Relaxed crystal structures

Nd3TiSb5 (P63/mcm), relaxed in r2SCAN:
{"group": "P6_3/mcm", "cell": {"a": 9.476, "c": 6.239}, "sites": [["Nd", "6g", 0.3813, 0, 0.25], ["Ti", "2b", 0, 0, 0], ["Sb", "4d", "1/3", "2/3", 0], ["Sb", "6g", 0.7481, 0, 0.25]]}
